Relaxed point defects in ZnMgLiGaTe4 (I-4)

Each is one defect in a periodic cell, named by the atoms that it adds and removes. Nearby atoms may have rearranged, and its site needn't be the most stable one. Unless it was free, the lattice is the bulk crystal's, which may come from another functional.

Li in place of one Zn atom (Ga12Li13Mg12Te48Zn11, charge -1), relaxed in r2SCAN:
96
Lattice="-9.4491 -9.4491 -6.1391 9.4491 -9.4491 -6.1391 6.2994 -6.2994 12.2781" pbc="T T T"
Mg -0.034 -15.773 -9.201
Te 1.695 -17.376 -7.648
Te -1.679 -14.113 -7.619
Te 4.619 -14.136 -7.646
Zn 3.149 -15.76 -6.153
Li 6.302 -12.58 -6.167
Li 0.01 -18.902 -6.15
Li 0.014 -12.587 -6.134
Te -1.522 -17.218 -4.637
Te 4.775 -17.205 -4.632
Te 1.547 -14.278 -4.637
Te 7.844 -14.256 -4.63
Te -7.791 -10.94 -4.613
Te -1.527 -10.912 -4.634
Te 4.779 -10.903 -4.623
Te -4.766 -7.992 -4.622
Te 1.547 -7.972 -4.645
Te 7.804 -7.954 -4.604
Mg 3.168 -18.903 -3.073
Ga 0.012 -15.747 -3.071
Ga 6.319 -15.736 -3.074
Mg -3.142 -12.59 -3.058
Mg 3.167 -12.587 -3.082
Mg 9.496 -12.567 -3.071
Ga -6.292 -9.51 -3.065
Ga 0.009 -9.436 -3.076
Ga 6.301 -9.384 -3.06
Mg -3.154 -6.298 -3.088
Mg 3.155 -6.285 -3.064
Te 4.852 -20.513 -1.527
Te 1.478 -17.289 -1.506
Te 7.775 -17.281 -1.502
Te -1.457 -14.212 -1.505
Te 4.838 -14.209 -1.507
Te -4.786 -10.98 -1.464
Te 1.481 -10.978 -1.517
Te 7.766 -10.973 -1.512
Te -1.459 -7.897 -1.514
Te 4.793 -7.908 -1.465
Te 1.464 -4.677 -1.523
Li 3.178 -22.048 0.011
Zn 6.304 -18.91 -0.004
Li 3.167 -15.753 -0.012
Li -3.142 -15.745 0.006
Li 9.444 -15.745 0
Zn -6.269 -12.611 0.009
Zn 0.014 -12.588 -0.005
Zn 6.312 -12.581 -0.011
Li -3.133 -9.416 -0.003
Li 3.133 -9.448 0.021
Zn 0.003 -6.277 -0.002
Zn 6.295 -6.297 0.004
Li 3.146 -3.15 0.015
Te 1.622 -20.359 1.498
Te 7.909 -20.384 1.511
Te 4.692 -17.431 1.503
Te 10.972 -17.431 1.483
Te -4.662 -14.063 1.514
Te 1.639 -14.068 1.478
Te 7.916 -14.062 1.503
Te -1.598 -11.09 1.464
Te 4.69 -11.123 1.505
Te 10.994 -11.132 1.498
Te 1.612 -7.751 1.514
Te 4.696 -4.825 1.517
Ga 3.147 -18.89 3.078
Ga 9.449 -18.906 3.056
Mg 6.306 -15.751 3.063
Mg 12.635 -15.789 3.063
Mg -0.027 -15.708 3.061
Ga -3.078 -12.597 3.058
Ga 3.15 -12.599 3.061
Ga 9.472 -12.607 3.07
Mg 0.005 -9.444 3.065
Mg 6.31 -9.446 3.068
Ga 3.156 -6.289 3.08
Te 1.666 -17.351 4.623
Te 7.99 -17.358 4.63
Te -1.647 -14.095 4.606
Te 4.62 -14.142 4.623
Te 10.944 -14.142 4.625
Te 1.686 -11.058 4.624
Te 7.993 -11.066 4.628
Te 4.632 -7.834 4.634
Te 1.687 -4.772 4.658
Li -3.141 -15.741 6.14
Zn 3.138 -15.746 6.137
Zn 9.471 -15.748 6.137
Li 0.006 -12.606 6.121
Li 6.309 -12.612 6.114
Zn 3.153 -9.451 6.135
Zn 9.441 -9.44 6.15
Te 4.767 -10.953 7.599
Te 7.825 -7.987 7.643
Ga 6.244 -9.45 9.2
Te 4.815 -7.946 10.745

Mg in place of one Ga atom (Ga11Li12Mg13Te48Zn12, charge -1), relaxed in r2SCAN:
96
Lattice="-9.4491 -9.4491 -6.1391 9.4491 -9.4491 -6.1391 6.2994 -6.2994 12.2781" pbc="T T T"
Mg 0 -15.74 -9.191
Te 4.671 -14.129 -7.692
Te 1.694 -17.335 -7.635
Te -1.69 -14.156 -7.614
Li 0.031 -12.591 -6.163
Zn 3.147 -22.031 -6.135
Zn 3.169 -15.677 -6.144
Li -6.29 -12.601 -6.142
Li 6.309 -12.595 -6.148
Zn -3.144 -9.46 -6.138
Te -1.591 -17.303 -4.7
Te 1.598 -14.198 -4.703
Te 4.773 -10.916 -4.65
Te 1.515 -7.984 -4.653
Te 4.762 -17.211 -4.647
Te 7.83 -14.284 -4.638
Te -7.823 -10.913 -4.64
Te -1.534 -10.932 -4.641
Te -4.763 -7.98 -4.646
Te 7.848 -7.976 -4.632
Ga 6.28 -15.751 -3.071
Mg 0 -15.746 -3.067
Mg 3.142 -12.601 -3.101
Mg 9.459 -12.608 -3.089
Ga 0.002 -9.467 -3.076
Ga 6.296 -9.454 -3.086
Ga -6.308 -9.427 -3.06
Mg -3.124 -6.301 -3.106
Mg 3.13 -6.322 -3.074
Mg 3.15 -18.883 -3.041
Mg -3.151 -12.605 -3.044
Te 4.834 -20.515 -1.491
Te 7.766 -17.264 -1.49
Te 4.816 -14.216 -1.503
Te -4.839 -10.969 -1.509
Te 1.466 -10.987 -1.502
Te 7.768 -11.007 -1.54
Te -1.467 -7.915 -1.516
Te 4.793 -7.943 -1.534
Te 1.469 -4.689 -1.503
Te 1.553 -17.342 -1.434
Te -1.555 -14.147 -1.437
Zn 0.071 -18.917 -0.001
Zn 6.301 -18.897 0.004
Li 3.166 -15.783 0.029
Li -3.16 -15.721 0.023
Li 9.455 -15.73 -0.003
Zn -0.069 -12.573 -0.004
Zn 6.291 -12.599 -0.014
Li 3.139 -9.463 0
Li 9.421 -9.452 -0.036
Li -3.155 -9.438 -0.001
Zn 6.283 -6.376 0.002
Zn -0.003 -6.304 -0.001
Te 1.623 -20.411 1.543
Te 7.923 -20.373 1.504
Te 4.707 -17.442 1.541
Te 10.994 -17.417 1.489
Te -4.7 -14.054 1.529
Te 1.595 -14.054 1.481
Te 7.919 -14.051 1.499
Te -1.619 -11.08 1.547
Te 4.673 -11.143 1.504
Te 10.984 -11.107 1.497
Te 1.621 -7.764 1.507
Te 4.691 -4.833 1.489
Mg 0.006 -15.752 3.042
Mg 6.311 -9.454 3.034
Ga 3.161 -18.926 3.088
Ga 9.468 -18.896 3.055
Mg 6.313 -15.733 3.069
Mg 12.595 -15.743 3.079
Ga -3.148 -12.584 3.081
Ga 3.132 -12.613 3.053
Ga 9.451 -12.573 3.065
Mg 0.005 -9.423 3.093
Ga 3.173 -6.293 3.063
Te 1.68 -17.362 4.625
Te 7.999 -17.347 4.608
Te -1.668 -14.141 4.622
Te 4.612 -14.132 4.631
Te 10.918 -14.125 4.632
Te 1.684 -11.061 4.634
Te 7.989 -11.058 4.641
Te 4.635 -7.836 4.629
Te 1.692 -4.76 4.628
Zn -3.14 -15.745 6.136
Zn 9.453 -15.746 6.136
Li 0.004 -12.6 6.13
Li 6.304 -12.594 6.115
Li 12.605 -12.604 6.143
Zn 3.162 -9.443 6.124
Te 4.786 -10.91 7.625
Te 7.851 -7.996 7.625
Ga 6.32 -9.441 9.198
Te 4.841 -7.912 10.769
